Relaxed structures from a DFT study of the gas-phase ligand exchange AlF3 + TiCl4 → AlClF2 + TiCl3F

They can include metastable forms and fragments. Learned potentials proposed many of the starting structures.

A free molecule (4 Cl and 1 Ti atoms, singlet), relaxed in ωB97X-D3(BJ):
5
pbc="F F F"
Ti 0.001 -0.001 0.001
Cl -0.15 -0.468 2.1
Cl 1.876 0.992 -0.383
Cl -1.625 1.297 -0.564
Cl -0.103 -1.819 -1.154

A free molecule (3 Cl, 1 F and 1 Ti atoms, singlet), relaxed in ωB97X-D3(BJ):
5
pbc="F F F"
Ti -0.022 -0.078 -0.018
Cl -0.164 0.224 2.118
Cl 2.008 0.285 -0.665
Cl -1.363 1.277 -1.037
F -0.46 -1.709 -0.398

The products' complex (1 Al, 4 Cl, 3 F and 1 Ti atoms, singlet), relaxed in ωB97X-D3(BJ):
9
pbc="F F F"
Al -1.399 -0.604 0.791
F -2.811 -0.747 -0.035
F -0.635 0.963 0.377
F -0.053 -1.254 -0.125
Ti 0.989 0.466 -0.646
Cl 0.994 -0.167 -2.698
Cl 2.736 -0.241 0.376
Cl -1.249 -0.987 2.821
Cl 1.428 2.571 -0.861

An intermediate (1 Al, 4 Cl, 3 F and 1 Ti atoms, singlet), relaxed in ωB97X-D3(BJ):
9
pbc="F F F"
Al -0.243 -0.454 1.768
F -1.4 0.333 2.627
F 0.613 -1.698 2.413
F -0.786 -0.819 0.149
Ti 0.17 0.321 -1.281
Cl 1.474 1.761 -2.238
Cl 0.774 -1.48 -2.283
Cl -1.742 1.012 -1.976
Cl 1.139 1.025 0.82
